Relaxed surfaces of ZnSeCaO (P63mc)

Miller indices refer to the conventional cell with roughly a = 3.9 Å, c = 11.5 Å. A slab's termination, or an adsorbate's site, needn't be the most stable one. Unless it was free, the lattice is the bulk crystal's, which may come from another functional.

A (10-10) slab (8 Ca, 8 O, 8 Se and 8 Zn atoms), relaxed in r2SCAN:
32
Lattice="3.8621 0 0 0 11.5804 0 0 0 28.3987" pbc="T T F"
O 0 9.693 8.088
Zn 0 11.495 8.131
Se 1.931 1.304 8.509
Ca 1.931 8.812 8.737
Se 0 6.445 9.463
Ca 0 3.382 10.036
Zn 1.931 0.032 10.74
Zn 1.931 5.827 10.81
O 1.931 9.712 10.858
O 1.931 3.899 11.045
Se 0 1.01 11.933
Ca 0 9.091 11.908
Se 1.931 6.821 13.063
Ca 1.931 3.284 13.222
O 0 9.712 14.124
Zn 0 0.029 14.192
Zn 0 5.819 14.207
O 0 3.922 14.275
Ca 1.931 9.074 15.176
Se 1.931 1.031 15.336
Ca 0 3.3 16.491
Se 0 6.8 16.465
O 1.931 9.69 17.354
O 1.931 3.922 17.54
Zn 1.931 0.037 17.589
Zn 1.931 5.822 17.658
Ca 0 9.172 18.362
Se 0 0.655 18.936
Ca 1.931 3.022 19.662
Se 1.931 7.094 19.89
O 0 3.903 20.311
Zn 0 5.704 20.268

A (11-23) slab (12 Ca, 12 O, 12 Se and 12 Zn atoms), relaxed in r2SCAN with the first 20 atoms held:
48
Lattice="6.6894 0 0 3.3447 12.9486 0 0 0 25.6381" pbc="T T F"
Se 5.574 10.392 10.809
Ca 2.23 6.385 10.964
Zn 3.345 2.58 11.22
O 6.689 6.925 11.234
Se 1.115 3.485 11.673
Ca 7.804 12.427 11.828
O 6.689 0.019 12.098
Zn 6.689 8.623 12.084
Se 8.919 9.528 12.536
Ca 5.574 5.521 12.691
Zn 6.689 1.716 12.947
O 3.345 6.061 12.961
Se 4.46 2.621 13.4
Ca 4.46 11.563 13.555
Zn 3.345 7.759 13.811
O 6.689 12.103 13.825
Se 5.574 8.664 14.263
Ca 2.23 4.657 14.418
Zn 3.345 0.853 14.674
O 6.689 5.197 14.688
Ca 2.056 7.769 7.718
Se 7.761 5.255 8.029
O 6.791 8.51 8.106
Ca 4.653 1.425 8.689
Se 9.018 11.346 8.811
O 6.704 1.69 8.926
Zn 7.043 10.096 8.955
Ca 5.619 6.987 9.235
Zn 6.827 3.539 9.32
O 3.371 7.787 9.506
Se 4.441 4.231 9.839
Ca 1.125 0.34 10.174
Zn 3.338 9.549 10.205
O 3.362 0.839 10.416
Ca 7.732 10.483 15.112
Se 1.145 1.674 15.272
O 3.191 11.221 15.574
Zn 6.617 6.813 15.734
Ca 5.525 3.807 15.964
Se 2.169 7.819 16.016
O 3.547 4.551 16.136
Zn 6.386 0.01 16.173
Ca 4.428 9.615 16.738
O 6.224 10.809 16.845
Zn 3.703 6.19 16.937
Zn 6.704 12.409 17.333
Se 4.718 1.212 17.377
Se 5.624 7.021 17.923

A (0001) slab (2 Ca, 2 O, 2 Se and 2 Zn atoms), relaxed in r2SCAN with the first 4 atoms held:
8
Lattice="3.8621 0 0 -1.9311 3.3447 0 0 0 24.3245" pbc="T T F"
Zn 0 0 10.012
Se 0 2.23 11.024
Ca 1.931 1.115 13.3
O 0 0 13.904
Ca 0 2.23 7.701
O 0 0 8.059
Zn 0 0 15.85
Se 1.931 1.115 16.79

A (20-21) slab (14 Ca, 14 O, 14 Se and 14 Zn atoms), relaxed in r2SCAN with the first 24 atoms held:
56
Lattice="3.8621 0 0 1.9311 23.4011 0 0 0 27.7051" pbc="T T F"
O 1.931 14.829 11.648
Ca 3.862 8.341 11.837
Zn 1.931 16.707 11.919
Ca 1.931 2.451 12.113
Se 3.862 11.819 12.34
O 1.931 20.559 12.476
Se 1.931 5.929 12.616
Zn 1.931 22.438 12.747
O 3.862 2.889 13.303
Ca 3.862 19.802 13.493
Zn 3.862 4.768 13.574
Ca 1.931 13.912 13.769
Se 3.862 23.28 13.995
O 3.862 8.62 14.131
Se 1.931 17.39 14.271
Zn 3.862 10.499 14.402
O 3.862 14.351 14.958
Ca 1.931 7.863 15.148
Zn 3.862 16.229 15.23
Ca 3.862 1.973 15.424
Se 1.931 11.341 15.65
O 3.862 20.081 15.786
Se 3.862 5.451 15.926
Zn 3.862 21.96 16.057
O 3.862 9.501 8.015
Zn 3.862 11.278 8.34
Ca 1.931 8.617 8.609
Se 3.862 6.123 8.908
Se 1.931 12.562 8.923
Ca 3.862 3.237 9.135
O 3.862 20.809 9.656
Zn 3.862 22.565 9.962
O 1.931 3.441 10.076
Zn 1.931 5.435 10.258
Ca 1.931 19.857 10.277
Se 3.862 0.518 10.425
Ca 3.862 14.428 10.637
Se 3.862 17.543 10.659
O 1.931 9.104 10.835
Zn 1.931 11.015 11.048
O 1.931 2.445 16.521
Ca 1.931 19.421 16.698
Zn 1.931 4.311 16.972
Ca 3.862 13.18 17.168
O 1.931 8.166 17.32
Se 1.931 22.512 17.416
Se 3.862 17.237 17.68
Zn 1.931 10.097 17.85
O 1.931 14.056 17.784
Zn 1.931 15.83 17.945
Ca 3.862 7.711 18.322
Ca 1.931 1.295 18.533
Se 3.862 10.568 19.144
O 3.862 2.033 19.307
Se 1.931 5.224 19.335
Zn 3.862 3.821 19.56

A (10-11) slab (8 Ca, 8 O, 8 Se and 8 Zn atoms), relaxed in r2SCAN with the first 14 atoms held:
32
Lattice="3.8621 0 0 1.9311 12.0537 0 0 0 26.7935" pbc="T T F"
Ca 1.931 1.605 11.091
Zn 1.931 10.191 11.25
Ca 3.862 7.478 11.627
Se 1.931 4.982 12.066
O 3.862 1.876 12.33
Se 3.862 10.854 12.602
Zn 3.862 3.7 12.857
O 3.862 7.439 13.937
Ca 3.862 0.677 14.305
Zn 3.862 9.263 14.463
Ca 1.931 6.549 14.84
Se 3.862 4.054 15.28
O 1.931 0.948 15.543
Se 1.931 9.926 15.815
O 3.862 9.027 7.908
Ca 3.862 2.764 8.223
Se 3.862 5.648 8.415
Ca 1.931 8.067 8.435
Zn 3.862 10.73 8.464
Se 1.931 11.971 9.122
O 1.931 2.844 9.195
Zn 1.931 4.776 9.675
O 1.931 8.371 10.695
Zn 1.931 2.728 16.197
O 1.931 6.583 17.025
Ca 3.862 11.586 17.588
Zn 1.931 8.392 17.824
Ca 3.862 5.945 17.951
O 3.862 0.313 18.299
Se 1.931 3.476 18.624
Zn 3.862 2.052 18.731
Se 3.862 8.711 19.172

A (10-12) slab (8 Ca, 8 O, 8 Se and 8 Zn atoms), relaxed in r2SCAN with the first 10 atoms held:
32
Lattice="3.8621 0 0 0 13.3736 0 0 0 27.5544" pbc="T T F"
Ca 0 11.753 12.035
Se 0 8.667 12.827
O 0 5.032 13.302
O 1.931 11.719 13.302
Se 0 1.423 13.793
Ca 1.931 3.951 13.966
Zn 0 6.676 14.252
Zn 1.931 13.363 14.252
Ca 1.931 10.08 14.931
Se 1.931 6.994 15.724
O 0 7.712 7.92
Ca 1.931 6.819 8.315
Zn 0 9.349 8.757
Ca 1.931 0.27 9.505
Se 1.931 10.457 9.597
Se 1.931 3.091 10.394
O 0 0.08 10.483
O 1.931 6.587 10.49
Ca 0 5.488 11.191
Zn 0 1.86 11.439
Zn 1.931 8.247 11.443
O 1.931 3.366 16.057
O 0 10.165 16.094
Se 1.931 13.25 16.642
Ca 0 2.464 16.861
Zn 0 11.725 17.227
Zn 1.931 4.946 17.256
Ca 0 8.333 17.81
Se 0 4.921 18.647
O 1.931 8.838 18.654
Zn 1.931 10.459 19.47
Se 0 11.847 19.671

A (11-22) slab (12 Ca, 12 O, 12 Se and 12 Zn atoms), relaxed in r2SCAN with the first 16 atoms held:
48
Lattice="6.6894 0 0 0 12.2074 0 0 0 25.2911" pbc="T T F"
Ca 1.115 1.28 11.174
Ca 2.23 7.383 11.174
O 3.345 1.853 11.365
O 0 7.956 11.365
Zn 3.345 3.653 11.965
Zn 0 9.757 11.965
Se 1.115 4.613 12.286
Se 2.23 10.717 12.286
Ca 4.46 0.669 13.006
Ca 5.574 6.772 13.006
O 0 1.242 13.197
O 3.345 7.345 13.197
Zn 0 3.043 13.797
Zn 3.345 9.146 13.797
Se 4.46 4.002 14.117
Se 5.574 10.106 14.117
Ca 1.313 2.319 7.694
Ca 2.031 8.423 7.694
O 3.325 2.863 7.973
Se 1.054 5.597 8.033
O 0.02 8.967 7.973
Se 2.29 11.701 8.033
Zn 3.136 4.615 8.541
Zn 0.209 10.719 8.541
Ca 4.541 1.863 9.494
O 0.082 2.445 9.488
Ca 5.493 7.966 9.494
O 3.263 8.549 9.488
Zn 0.153 4.304 10.065
Zn 3.192 10.408 10.065
Se 4.542 5.239 10.314
Se 5.492 11.343 10.314
Ca 1.167 0.116 14.88
Ca 2.178 6.22 14.88
O 3.397 0.691 15.012
O 6.637 6.795 15.012
Zn 3.396 2.41 15.877
Se 1.163 3.496 15.889
Zn 6.638 8.514 15.877
Se 2.181 9.6 15.889
O 6.478 0.295 16.498
O 3.556 6.399 16.498
Ca 5.475 5.499 16.592
Ca 4.559 11.603 16.592
Zn 6.298 2.028 17.062
Zn 3.736 8.132 17.062
Se 4.389 2.942 17.981
Se 5.645 9.046 17.981
